Relaxed crystal structures

In6WO12 (R-3), relaxed in HSEsol:
{"group": "R-3", "cell": {"a": 9.43, "c": 8.864}, "sites": [["In", "18f", 0.0325, 0.2487, 0.6439], ["W", "3a", 0, 0, 0], ["O", "18f", 0.0155, 0.1761, 0.8812], ["O", "18f", 0.0189, 0.2185, 0.3944]]}

Ba3ZnTiWO9 (P63mc), relaxed in HSE06:
{"group": "P6_3mc", "cell": {"a": 5.807, "c": 14.195}, "sites": [["Ba", "2a", 0, 0, 0], ["Ba", "2b", "1/3", "2/3", 0.1462], ["Ba", "2b", "1/3", "2/3", 0.8381], ["Zn", "2a", 0, 0, 0.2403], ["Ti", "2b", "1/3", "2/3", 0.6018], ["W", "2b", "1/3", "2/3", 0.4015], ["O", "6c", 0.1724, 0.8276, 0.6615], ["O", "6c", 0.1748, 0.8252, 0.3336], ["O", "6c", 0.4815, 0.5185, 0.4925]]}

Ba3ZnTiWO9 (P3m1), relaxed in HSE06:
{"group": "P3m1", "cell": {"a": 5.719, "c": 7.044}, "sites": [["Ba", "1a", 0, 0, 0.48], ["Ba", "1b", "1/3", "2/3", 0.8195], ["Ba", "1c", "2/3", "1/3", 0.149], ["Zn", "1a", 0, 0, -0.0071], ["Ti", "1b", "1/3", "2/3", 0.2949], ["W", "1c", "2/3", "1/3", 0.6525], ["O", "3d", 0.1739, 0.8261, 0.165], ["O", "3d", 0.5062, 0.4938, 0.4941], ["O", "3d", 0.8239, 0.1761, 0.8073]]}
